Relaxed structures from a DFT study of interstitial N in a stack of amorphous SiO2 between Mo(110) electrodes with 1.8 more O per nm²

They can include metastable forms and reference structures, such as a clean host or a free molecule. Learned potentials proposed many of the starting structures, and made any amorphous part.

A periodic cell (Mo80NO88Si42), relaxed in r2SCAN:
211
Lattice="10.3305 0 0 -0.961 10.8722 0 0.6395 -0.0669 28.3016" pbc="T T T"
Mo 0.261 2.504 0.021
Mo 5.304 3.801 0.032
Mo 2.781 4.308 0.019
Mo 5.089 6.43 0.009
Mo 2.444 7.2 0.046
Mo -0.241 7.78 0.004
Mo -0.428 10.756 0.046
Mo 8.2 0.446 0.058
Mo 2.971 1.725 0.102
Mo 8.008 3.102 0.05
Mo 7.719 5.821 0.142
Mo 7.34 8.536 0.107
Mo 2.096 9.836 0.076
Mo 4.399 0.008 2.156
Mo 9.382 1.392 2.208
Mo 6.746 2.102 2.2
Mo 4.156 2.744 2.227
Mo 1.466 3.445 2.214
Mo 9.161 4.11 2.236
Mo 6.518 4.806 2.205
Mo 3.878 5.479 2.174
Mo 1.216 6.155 2.22
Mo 8.927 6.825 2.202
Mo 6.229 7.537 2.171
Mo 3.634 8.187 2.214
Mo 0.985 8.895 2.179
Mo 8.686 9.546 2.165
Mo 6.02 10.277 2.188
Mo 1.704 0.744 2.265
Mo 8.201 0.397 4.416
Mo 5.562 1.058 4.444
Mo 7.968 3.099 4.425
Mo 2.679 4.447 4.442
Mo 7.704 5.823 4.423
Mo 5.062 6.494 4.427
Mo 2.441 7.176 4.423
Mo -0.216 7.856 4.411
Mo 7.465 8.548 4.413
Mo 4.844 9.211 4.414
Mo 2.201 9.905 4.445
Mo -0.462 10.592 4.431
Mo 2.909 1.731 4.454
Mo 0.267 2.435 4.474
Mo 5.315 3.775 4.459
Mo 0.038 5.146 4.466
Mo 4.39 0.032 6.6
Mo 6.513 4.803 6.638
Mo 6.275 7.547 6.622
Mo 0.974 8.856 6.591
Mo 1.714 0.729 6.721
Mo 9.405 1.414 6.704
Mo 6.775 2.102 6.71
Mo 4.134 2.745 6.725
Mo 1.488 3.422 6.688
Mo 9.154 4.153 6.685
Mo 3.855 5.502 6.671
Mo 1.222 6.136 6.702
Mo 8.886 6.871 6.658
Mo 3.615 8.171 6.675
Mo 8.677 9.574 6.665
Mo 6.027 10.235 6.652
Mo 4.826 9.369 8.722
Mo 3.057 1.569 8.84
Mo 0.002 5.117 8.793
Mo 7.691 5.918 8.806
Mo 5.143 6.52 8.761
Mo -0.297 7.849 8.831
Mo 2.029 9.701 8.752
Mo 8.289 0.402 8.852
Mo 0.194 2.505 8.905
Mo 7.954 3.256 8.888
Mo 5.254 3.959 8.897
Mo 2.604 4.328 8.933
Mo 2.495 7.217 8.942
Mo -0.437 10.387 8.883
Mo 7.324 8.621 8.994
Mo 5.934 1.346 9.06
N 4.439 0.111 9.279
O 1.907 2.676 9.985
O 9.335 6.276 10.308
O 9.842 0.711 10.382
O 6.324 2.963 10.536
O 4.073 6.908 10.554
Si 4.24 5.295 10.888
O 7.059 8.347 10.9
Si 1.152 8.758 10.862
O 2.671 4.938 11.335
Si 9.79 6.494 11.886
O 0.664 7.577 11.897
O 1.681 9.855 11.949
Si 9.788 0.538 12.018
Si 6.461 3.761 11.983
O 8.058 4.238 12.143
O 5.26 4.842 12.124
O 0.207 5.127 12.412
Si 7.616 8.518 12.392
O 8.459 9.909 12.46
O 0.888 0.862 12.628
O 8.802 1.654 12.625
Si 1.763 4.689 12.652
O 8.562 7.201 12.707
O 4.016 9.887 13.041
O 1.96 3.152 13.091
O 6.648 2.816 13.324
Si 8.299 3.029 13.291
Si 2.43 10.105 13.339
O 6.414 8.682 13.473
Si 1.745 1.673 13.702
O 2.368 5.585 13.841
O 3.075 0.757 13.871
Si 5.115 9.378 14.126
O 1.977 9.042 14.494
O 9.183 3.426 14.588
O 5.454 10.725 14.963
O 0.96 1.901 15.115
O 4.391 8.294 15.09
Si 2.356 5.317 15.435
O 5.332 2.356 15.512
Si 2.866 8.305 15.647
Si 10.387 3.135 15.694
O 1.022 4.45 15.846
O 3.716 4.516 15.807
Si 6.229 1.073 15.977
O 2.344 6.818 16.048
O 7.727 1.548 16.331
Si 4.887 3.611 16.44
O 6.247 4.446 16.835
O 2.8 9.217 16.979
O 9.772 2.715 17.154
O 5.554 0.616 17.378
O 5.216 6.786 17.379
Si 8.685 1.571 17.624
O 0.356 9.778 17.715
O 9.387 0.137 17.831
O 4.292 2.976 17.808
Si 6.377 5.692 17.864
O 7.927 6.155 18.086
Si 1.906 9.972 18.076
O 3.141 0.685 18.247
Si 4.539 1.472 18.327
Si 9.389 10.018 18.644
Si 4.449 6.632 18.839
O 8.701 8.566 18.833
O 2.882 6.194 18.918
O 7.82 1.786 19.004
O 0.17 6.597 19.092
Si 8.903 6.986 19.125
O 5.558 5.48 19.302
O 2.233 9.339 19.503
O 4.696 8.02 19.586
O 5.251 1.538 19.775
Si 1.566 6.272 19.905
Si 6.787 1.111 20.089
O 5.85 10.355 20.126
O 9.823 10.693 20.064
O 8.355 6.708 20.614
O 1.369 4.873 20.696
Si 5.189 9.012 20.745
O 1.935 7.357 21.055
Si 2.307 8.934 21.05
O 7.156 1.642 21.561
O 6.349 8.279 21.591
O 3.811 9.274 21.596
Si -0.211 10.523 21.656
Si 7.396 7.06 21.849
O 1.163 9.698 21.882
Si 1.251 4.346 22.215
O 8.785 9.791 22.222
O 6.575 5.751 22.259
O 10.255 3.41 22.361
O 0.982 1.023 22.475
O 2.508 3.365 22.615
Si 7.424 1.546 23.135
O 8.284 7.464 23.143
O 4.882 4.187 23.231
Si 10.359 2.06 23.273
O 1.234 5.582 23.27
O 8.976 1.239 23.435
Si 5.775 5.464 23.615
Si 8.432 9.004 23.593
O 7.217 2.997 23.781
Si 3.554 3.527 23.836
O 6.481 0.469 23.887
O 4.843 6.691 24.061
O 7.1 9.39 24.436
O 9.757 9.221 24.507
O 3.978 2.245 24.734
O 4.38 9.103 24.717
O 0.506 2.549 24.751
Si 1.759 5.654 24.824
O 2.946 4.56 24.917
O 6.777 5.208 24.887
Si 5.682 10.073 24.89
O 2.449 7.14 25.045
Si 4.04 7.572 25.144
Si 7.233 3.697 25.218
O 0.456 5.086 25.684
O 8.66 3.536 25.974
Si 10.378 3.463 26.06
Si 9.851 9.275 26.096
O 6.085 2.998 26.157
Si 4.48 2.366 26.31
O 5.716 10.471 26.468
O 4.604 7.411 26.695
O 9.088 10.565 26.736
O 9.244 7.903 26.753
O 1.008 9.375 26.806
O 2.435 5.584 27.212
Mo 5.466 9.103 28.138
Mo 6.18 0.863 28.227
Mo 0.74 5.134 28.274

A periodic cell (Mo80NO88Si42), relaxed in r2SCAN:
211
Lattice="10.3305 0 0 -0.961 10.8722 0 0.6395 -0.0669 28.3016" pbc="T T T"
Mo 8.168 0.368 0.026
Mo 0.217 2.451 0.014
Mo 7.977 3.045 0.025
Mo 5.271 3.741 0.021
Mo 2.755 4.237 0.002
Mo 5.057 6.373 0.003
Mo 2.379 7.154 0.039
Mo -0.326 7.703 0
Mo 2.945 1.67 0.071
Mo 7.661 5.75 0.146
Mo 7.298 8.473 0.096
Mo 2.055 9.782 0.053
Mo -0.469 10.702 0.058
Mo 3.399 10.817 2.142
Mo 1.664 0.688 2.249
Mo 9.339 1.341 2.195
Mo 6.712 2.026 2.178
Mo 4.117 2.68 2.213
Mo 1.425 3.392 2.191
Mo 9.12 4.055 2.217
Mo 6.481 4.74 2.196
Mo 3.834 5.426 2.16
Mo 1.173 6.106 2.209
Mo 8.878 6.775 2.197
Mo 6.181 7.475 2.171
Mo 3.593 8.124 2.188
Mo 0.942 8.844 2.166
Mo 8.637 9.492 2.169
Mo 5.981 10.21 2.178
Mo 8.145 0.328 4.413
Mo 5.522 0.977 4.425
Mo 2.869 1.655 4.426
Mo 0.218 2.385 4.438
Mo 7.915 3.024 4.422
Mo 5.271 3.697 4.432
Mo 2.624 4.391 4.407
Mo -0.024 5.084 4.439
Mo 7.659 5.757 4.424
Mo 5.012 6.427 4.414
Mo 2.374 7.113 4.401
Mo -0.266 7.803 4.419
Mo 7.42 8.49 4.42
Mo 4.781 9.142 4.411
Mo 2.139 9.822 4.42
Mo -0.51 10.525 4.422
Mo 6.461 4.682 6.623
Mo 3.789 5.404 6.621
Mo 6.22 7.462 6.603
Mo 0.935 8.812 6.611
Mo 3.37 10.845 6.592
Mo 1.645 0.686 6.669
Mo 9.357 1.357 6.693
Mo 6.705 2.032 6.68
Mo 4.048 2.686 6.654
Mo 1.418 3.374 6.653
Mo 9.101 4.08 6.69
Mo 1.171 6.092 6.679
Mo 8.84 6.803 6.656
Mo 3.589 8.116 6.693
Mo 8.625 9.534 6.676
Mo 5.979 10.142 6.721
Mo 5.121 6.34 8.639
Mo 5.475 0.925 8.686
Mo 2.127 9.823 8.73
Mo 2.927 1.577 8.775
Mo -0.082 5.052 8.79
Mo 7.661 5.883 8.799
Mo -0.34 7.844 8.808
Mo 7.311 8.512 8.842
Mo 8.383 0.578 8.901
Mo 7.801 3.055 8.897
Mo 5.194 3.78 8.925
Mo 2.597 4.297 8.911
Mo 2.25 7.023 8.863
Mo -0.43 10.365 8.924
Mo 0.203 2.543 8.953
N 5.858 10.206 8.977
Mo 4.48 8.834 9.118
O 1.88 2.723 10.059
O 9.289 6.229 10.296
O 9.916 0.825 10.394
O 4.111 7.092 10.361
O 6.529 3.375 10.595
O 7.051 8.393 10.839
Si 1.139 9.05 10.807
Si 4.283 5.442 10.85
O 2.751 5.155 11.4
O 0.767 7.606 11.538
Si 9.839 6.596 11.813
Si 9.776 0.732 12.039
Si 6.577 4.125 12.038
O 5.351 5.194 12.104
O 1.559 9.909 12.118
O 8.159 4.599 12.312
Si 7.619 8.655 12.303
O 0.291 5.293 12.44
O 8.31 10.132 12.42
O 8.854 1.952 12.559
O 8.715 7.453 12.639
O 0.858 0.969 12.722
Si 1.83 4.826 12.692
O 2 3.267 13.085
O 3.988 9.938 13.056
O 6.709 3.116 13.347
Si 8.364 3.284 13.339
O 6.41 8.726 13.404
Si 2.419 10.189 13.427
Si 1.775 1.798 13.733
O 3.092 0.861 13.913
O 2.405 5.683 13.918
Si 5.142 9.437 14.097
O 2.021 9.146 14.621
O 9.245 3.566 14.666
O 5.514 10.795 14.909
O 4.452 8.369 15.106
O 1.027 2.039 15.162
O 5.417 2.406 15.495
Si 2.418 5.392 15.504
Si 2.949 8.374 15.719
Si 0.11 3.245 15.766
O 3.775 4.559 15.814
Si 6.301 1.115 15.96
O 1.08 4.552 15.951
O 2.437 6.887 16.124
O 7.803 1.562 16.337
Si 4.956 3.654 16.425
O 6.308 4.5 16.817
O 2.914 9.247 17.076
O 9.811 2.779 17.206
O 5.607 0.651 17.35
O 5.241 6.823 17.4
Si 8.748 1.598 17.641
O 9.49 0.181 17.836
O 4.366 3.014 17.794
O 0.434 9.768 17.757
Si 6.414 5.732 17.863
O 7.961 6.203 18.08
Si 1.976 10.015 18.123
O 3.184 0.739 18.22
Si 4.593 1.506 18.302
Si 9.456 10.039 18.662
O 8.737 8.601 18.85
O 2.91 6.18 18.933
Si 4.474 6.631 18.857
O 7.865 1.772 19.015
O 0.2 6.626 19.09
Si 8.935 7.018 19.129
O 5.599 5.486 19.297
O 4.695 8.002 19.638
O 2.307 9.454 19.577
O 5.292 1.55 19.757
Si 1.588 6.288 19.909
Si 6.816 1.099 20.085
O 5.856 10.344 20.12
O -0.449 10.702 20.089
O 8.38 6.715 20.611
O 1.363 4.897 20.706
Si 5.21 9.009 20.773
O 1.962 7.385 21.043
Si 2.348 8.958 21.096
O 7.171 1.613 21.565
O 6.389 8.289 21.603
O 3.852 9.267 21.659
Si -0.177 10.52 21.684
Si 7.422 7.057 21.849
O 1.191 9.694 21.938
Si 1.246 4.352 22.218
O 8.809 9.786 22.226
O 6.585 5.755 22.251
O 10.256 3.406 22.361
O 1.001 1.024 22.499
O 2.507 3.371 22.6
Si 7.431 1.524 23.139
O 8.314 7.449 23.144
O 4.881 4.186 23.217
Si 10.364 2.058 23.277
O 1.228 5.578 23.285
O 8.985 1.234 23.442
Si 5.777 5.46 23.602
Si 8.457 8.99 23.593
O 7.201 2.976 23.771
Si 3.554 3.519 23.82
O 6.499 0.443 23.901
O 4.843 6.684 24.054
O 7.125 9.369 24.443
O 9.788 9.209 24.499
O 3.972 2.225 24.703
O 0.508 2.547 24.754
Si 1.757 5.636 24.84
O 4.402 9.085 24.755
O 2.946 4.541 24.913
O 6.777 5.196 24.874
Si 5.71 10.051 24.908
O 2.453 7.121 25.061
Si 7.213 3.68 25.205
Si 4.045 7.55 25.153
O 0.444 5.068 25.693
O 8.638 3.507 25.964
O 6.056 2.991 26.138
Si 10.355 3.445 26.06
Si 9.851 9.277 26.089
Si 4.465 2.321 26.283
O 5.763 10.453 26.488
O 4.598 7.359 26.704
O 9.204 7.919 26.732
O 9.104 10.591 26.696
O 1 9.345 26.822
O 2.421 5.52 27.205
Mo 5.438 9.038 28.144
Mo 6.139 0.813 28.23
Mo 0.699 5.097 28.252

A periodic cell (Mo80NO88Si42), relaxed in r2SCAN:
211
Lattice="10.3305 0 0 -0.961 10.8722 0 0.6395 -0.0669 28.3016" pbc="T T T"
Mo 0.25 2.462 0.018
Mo 8.015 3.051 0.038
Mo 5.308 3.747 0.048
Mo 2.77 4.248 0.028
Mo 5.076 6.389 0.022
Mo -0.279 7.732 0.004
Mo 8.197 0.395 0.055
Mo 2.974 1.68 0.084
Mo 2.428 7.152 0.055
Mo 7.332 8.485 0.117
Mo 2.09 9.79 0.091
Mo -0.43 10.698 0.061
Mo 7.708 5.769 0.156
Mo 9.377 1.347 2.207
Mo 6.743 2.035 2.208
Mo 4.15 2.691 2.23
Mo 1.469 3.397 2.206
Mo 9.15 4.056 2.236
Mo 6.515 4.748 2.206
Mo 3.873 5.441 2.184
Mo 1.208 6.113 2.224
Mo 8.916 6.778 2.213
Mo 6.226 7.487 2.186
Mo 3.633 8.137 2.218
Mo 0.982 8.844 2.191
Mo 8.681 9.499 2.183
Mo 6.02 10.222 2.198
Mo 3.432 10.825 2.155
Mo 1.696 0.7 2.27
Mo 8.188 0.335 4.438
Mo 5.56 0.999 4.443
Mo 2.908 1.664 4.443
Mo 7.957 3.039 4.433
Mo 5.31 3.713 4.445
Mo 2.659 4.399 4.433
Mo 7.705 5.768 4.445
Mo 5.058 6.434 4.433
Mo 2.425 7.134 4.431
Mo -0.218 7.816 4.441
Mo 7.463 8.496 4.435
Mo 4.83 9.156 4.431
Mo 2.187 9.841 4.446
Mo -0.467 10.526 4.438
Mo 0.238 2.381 4.483
Mo 0.031 5.093 4.456
Mo 6.51 4.7 6.642
Mo 3.85 5.44 6.643
Mo 6.261 7.488 6.631
Mo 1.001 8.842 6.643
Mo 3.408 10.834 6.637
Mo 1.676 0.7 6.701
Mo 9.403 1.366 6.696
Mo 6.751 2.025 6.707
Mo 4.091 2.711 6.689
Mo 1.469 3.403 6.657
Mo 9.15 4.075 6.699
Mo 1.225 6.109 6.703
Mo 8.918 6.789 6.651
Mo 3.638 8.128 6.713
Mo 8.674 9.55 6.714
Mo 6.012 10.171 6.737
Mo 5.168 6.37 8.695
Mo 5.472 0.94 8.783
Mo 2.918 1.62 8.772
Mo 0.005 5.057 8.803
Mo 7.743 5.869 8.788
Mo -0.205 7.836 8.843
Mo 7.417 8.432 8.811
Mo 2.233 9.894 8.768
Mo 8.131 0.396 8.931
Mo 0.16 2.463 8.918
Mo 7.861 3.037 8.893
Mo 5.245 3.853 8.918
Mo 2.625 4.352 8.93
Mo 2.515 7.264 8.9
Mo -0.446 10.364 8.923
Mo 5.043 9.123 9.566
O 1.846 2.762 10.029
N 5.639 10.826 10.135
O 9.37 6.25 10.291
O 9.887 0.768 10.378
O 4.169 7.117 10.444
O 6.511 3.305 10.583
O 6.751 8.423 10.816
Si 1.067 8.851 10.796
Si 4.27 5.454 10.882
O 2.712 5.146 11.378
O 1.706 9.953 11.83
Si 9.754 6.583 11.866
O 0.61 7.697 11.884
Si 9.72 0.651 12.01
Si 6.543 4.046 12.032
O 5.314 5.112 12.13
O 8.123 4.536 12.296
Si 7.451 8.62 12.263
O 8.21 10.055 12.345
O 0.23 5.265 12.443
O 8.854 1.907 12.534
O 8.473 7.355 12.537
Si 1.767 4.769 12.65
O 0.787 0.791 12.767
O 1.864 3.185 12.96
O 3.988 9.946 12.997
O 6.69 3.038 13.34
Si 8.342 3.222 13.321
Si 2.402 10.184 13.26
O 6.332 8.702 13.438
Si 1.715 1.734 13.67
O 3.07 0.843 13.784
O 2.393 5.561 13.892
Si 5.069 9.442 14.1
O 1.93 9.115 14.411
O 9.222 3.509 14.647
O 5.432 10.787 14.932
O 1.034 2.014 15.127
O 4.333 8.367 15.065
O 5.311 2.406 15.507
Si 2.356 5.376 15.491
Si 2.802 8.391 15.593
Si 0.09 3.196 15.742
O 1.03 4.521 15.942
O 3.723 4.597 15.883
Si 6.212 1.122 15.966
O 2.302 6.906 16.029
O 7.708 1.599 16.331
Si 4.888 3.651 16.462
O 6.265 4.46 16.85
O 2.738 9.324 16.908
O 9.788 2.717 17.175
O 5.537 0.649 17.364
O 5.236 6.808 17.356
Si 8.667 1.599 17.625
O 0.317 9.858 17.691
O 9.325 0.143 17.834
O 4.297 3.003 17.826
Si 6.395 5.721 17.86
O 7.947 6.176 18.073
Si 1.868 10.021 18.057
O 3.132 0.721 18.291
Si 4.537 1.496 18.336
Si 9.358 10.05 18.639
Si 4.458 6.664 18.812
O 8.712 8.58 18.834
O 2.894 6.209 18.896
O 7.814 1.83 19.01
O 0.183 6.611 19.095
Si 8.917 7.001 19.122
O 5.573 5.528 19.298
O 2.189 9.307 19.45
O 4.689 8.067 19.537
O 5.255 1.548 19.781
Si 1.586 6.282 19.896
Si 6.793 1.132 20.091
O 5.876 10.376 20.108
O 9.792 10.727 20.058
O 8.354 6.713 20.603
O 1.391 4.882 20.688
Si 5.192 9.037 20.711
O 1.968 7.362 21.048
Si 2.305 8.947 21.008
O 3.805 9.318 21.543
O 7.145 1.643 21.572
O 6.333 8.278 21.561
Si -0.218 10.532 21.643
Si 7.383 7.063 21.829
O 1.157 9.704 21.839
Si 1.266 4.345 22.205
O 6.564 5.754 22.243
O 8.789 9.788 22.219
O 10.269 3.409 22.348
O 0.988 1.021 22.476
O 2.521 3.361 22.605
Si 7.423 1.54 23.143
O 8.268 7.462 23.127
O 4.894 4.177 23.238
Si 10.36 2.06 23.264
O 1.246 5.574 23.269
O 8.979 1.236 23.422
Si 5.78 5.462 23.608
Si 8.436 8.996 23.587
O 7.221 2.99 23.79
Si 3.563 3.512 23.831
O 6.489 0.462 23.909
O 4.843 6.683 24.061
O 7.107 9.383 24.436
O 9.762 9.197 24.504
O 3.982 2.22 24.719
O 0.499 2.545 24.745
O 4.389 9.088 24.737
Si 1.764 5.634 24.826
O 2.95 4.537 24.918
O 6.795 5.215 24.873
Si 5.693 10.06 24.904
O 2.455 7.117 25.063
Si 7.228 3.701 25.219
Si 4.045 7.554 25.155
O 0.459 5.067 25.683
O 8.651 3.527 25.985
O 6.062 3.024 26.149
Si 10.373 3.448 26.061
Si 9.849 9.254 26.095
Si 4.489 2.32 26.294
O 5.742 10.444 26.487
O 4.609 7.377 26.705
O 9.225 7.887 26.748
O 9.106 10.557 26.73
O 1.004 9.326 26.814
O 2.437 5.531 27.223
Mo 5.472 9.046 28.149
Mo 6.172 0.818 28.24
Mo 0.734 5.098 28.282

A periodic cell (Mo80O88Si42), relaxed in r2SCAN:
210
Lattice="10.3305 0 0 -0.961 10.8722 0 0.6395 -0.0669 28.3016" pbc="T T T"
Mo 0.248 2.461 0.003
Mo 8.008 3.102 0.041
Mo 5.325 3.78 0.045
Mo 2.787 4.301 0.034
Mo 5.122 6.45 0.015
Mo 2.461 7.202 0.047
Mo 7.397 8.556 0.027
Mo -0.451 10.7 0.046
Mo 8.169 0.477 0.117
Mo 2.96 1.722 0.091
Mo 7.738 5.875 0.107
Mo -0.118 7.767 0.058
Mo 2.107 9.857 0.129
Mo 4.393 0.001 2.161
Mo 9.379 1.391 2.211
Mo 6.738 2.105 2.222
Mo 4.15 2.737 2.231
Mo 1.459 3.432 2.212
Mo 9.152 4.111 2.226
Mo 6.522 4.798 2.208
Mo 3.881 5.472 2.177
Mo 1.223 6.14 2.236
Mo 8.921 6.818 2.195
Mo 6.242 7.527 2.17
Mo 3.64 8.174 2.216
Mo 0.993 8.88 2.216
Mo 8.692 9.531 2.17
Mo 6.025 10.256 2.177
Mo 1.686 0.732 2.259
Mo 8.198 0.382 4.429
Mo 5.563 1.051 4.438
Mo 2.909 1.717 4.444
Mo 7.969 3.09 4.44
Mo 2.675 4.441 4.44
Mo 7.713 5.813 4.434
Mo 5.062 6.488 4.43
Mo 2.439 7.164 4.435
Mo -0.213 7.852 4.438
Mo 7.471 8.535 4.415
Mo 4.835 9.203 4.422
Mo 2.192 9.886 4.446
Mo -0.462 10.586 4.449
Mo 0.256 2.436 4.472
Mo 5.313 3.772 4.458
Mo 0.028 5.143 4.468
Mo 4.375 0.029 6.62
Mo 6.282 7.522 6.616
Mo 1.01 8.875 6.636
Mo 1.684 0.737 6.698
Mo 9.387 1.405 6.725
Mo 6.741 2.072 6.701
Mo 4.091 2.753 6.699
Mo 1.458 3.431 6.683
Mo 9.138 4.128 6.705
Mo 6.505 4.767 6.653
Mo 3.844 5.481 6.674
Mo 1.223 6.141 6.711
Mo 8.897 6.857 6.668
Mo 3.637 8.166 6.673
Mo 8.685 9.564 6.693
Mo 6.046 10.209 6.657
Mo 5.143 6.463 8.749
Mo 5.591 1.003 8.768
Mo 2.97 1.634 8.781
Mo -0.027 5.092 8.817
Mo 7.7 5.919 8.783
Mo -0.245 7.89 8.846
Mo 4.843 9.268 8.763
Mo 2.19 9.901 8.759
Mo 8.247 0.457 8.853
Mo 0.179 2.546 8.935
Mo 7.846 3.089 8.908
Mo 5.234 3.918 8.947
Mo 2.489 7.269 8.938
Mo -0.405 10.404 8.9
Mo 2.599 4.349 8.957
Mo 7.362 8.577 8.952
O 1.856 2.714 10.039
O 9.343 6.289 10.312
O 9.825 0.698 10.382
O 4.108 6.945 10.529
O 6.447 3.2 10.592
Si 1.193 8.744 10.818
Si 4.258 5.335 10.919
O 7.065 8.453 10.879
O 2.68 4.996 11.347
Si 9.79 6.534 11.892
O 0.667 7.619 11.904
O 1.748 9.876 11.869
Si 9.779 0.607 12.027
Si 6.516 3.932 12.052
O 5.273 4.971 12.185
O 8.094 4.445 12.285
O 0.223 5.173 12.423
Si 7.602 8.586 12.384
O 8.366 10.017 12.513
O 0.896 0.841 12.641
O 8.885 1.831 12.573
Si 1.769 4.716 12.657
O 8.57 7.286 12.686
O 4.041 9.918 13.03
O 1.944 3.167 13.066
O 6.705 2.919 13.349
Si 8.35 3.153 13.327
Si 2.449 10.126 13.289
O 6.401 8.673 13.473
Si 1.758 1.687 13.686
O 3.096 0.776 13.83
O 2.38 5.586 13.859
Si 5.122 9.399 14.125
O 1.979 9.056 14.438
O 9.229 3.473 14.647
O 5.485 10.743 14.96
O 1 1.917 15.116
O 4.383 8.328 15.091
O 5.341 2.364 15.502
Si 2.381 5.337 15.453
Si 2.849 8.336 15.617
Si 0.104 3.142 15.728
O 3.754 4.552 15.812
O 1.07 4.453 15.9
Si 6.245 1.089 15.974
O 2.347 6.848 16.042
O 7.735 1.578 16.344
Si 4.906 3.619 16.435
O 6.274 4.433 16.842
O 2.764 9.261 16.94
O 9.814 2.693 17.179
O 5.236 6.776 17.346
O 5.557 0.626 17.37
Si 8.691 1.58 17.639
O 0.333 9.82 17.705
O 4.294 2.983 17.796
O 9.346 0.124 17.859
Si 6.399 5.695 17.851
O 7.951 6.154 18.062
Si 1.886 9.991 18.063
O 3.143 0.696 18.262
Si 4.543 1.481 18.319
Si 9.375 10.02 18.654
Si 4.463 6.642 18.805
O 8.72 8.553 18.844
O 2.902 6.183 18.899
O 7.827 1.818 19.017
O 0.189 6.581 19.088
Si 8.923 6.971 19.116
O 5.583 5.511 19.294
O 4.686 8.053 19.518
O 2.199 9.318 19.477
O 5.254 1.555 19.768
Si 1.59 6.256 19.893
Si 6.788 1.13 20.086
O 5.859 10.373 20.102
O 9.811 10.687 20.078
O 8.361 6.669 20.596
O 1.396 4.858 20.688
Si 5.19 9.023 20.693
O 1.963 7.34 21.043
Si 2.31 8.923 21.025
O 6.351 8.27 21.52
O 7.132 1.64 21.57
O 3.816 9.281 21.553
Si -0.208 10.5 21.665
Si 7.37 7.035 21.802
O 1.167 9.674 21.874
Si 1.264 4.322 22.204
O 6.521 5.745 22.211
O 8.796 9.763 22.241
O 10.268 3.383 22.335
O 0.988 0.994 22.493
O 2.52 3.344 22.614
Si 7.414 1.542 23.141
O 8.234 7.43 23.115
O 4.891 4.17 23.248
Si 10.352 2.041 23.262
O 1.231 5.553 23.267
O 8.969 1.218 23.416
Si 5.767 5.468 23.597
Si 8.381 8.962 23.582
O 7.238 2.996 23.785
Si 3.561 3.505 23.84
O 6.464 0.48 23.908
O 4.831 6.688 24.056
O 7.04 9.36 24.399
O 9.67 9.123 24.556
O 3.983 2.223 24.739
O 0.482 2.538 24.74
O 4.341 9.099 24.718
O 6.808 5.236 24.843
Si 1.759 5.629 24.82
O 2.946 4.538 24.917
Si 5.647 10.065 24.889
O 2.438 7.118 25.046
Si 4.025 7.562 25.144
Si 7.236 3.725 25.206
O 0.467 5.066 25.694
O 8.653 3.555 25.984
O 6.065 3.068 26.141
Si 10.372 3.447 26.059
Si 9.785 9.032 26.134
Si 4.496 2.364 26.311
O 5.71 10.446 26.471
O 4.596 7.4 26.694
O 9.297 7.604 26.783
O 0.926 9.312 26.782
O 8.822 10.107 26.933
O 2.46 5.563 27.219
Mo 5.485 9.098 28.143
Mo 6.153 0.865 28.227
Mo 0.763 5.088 28.275
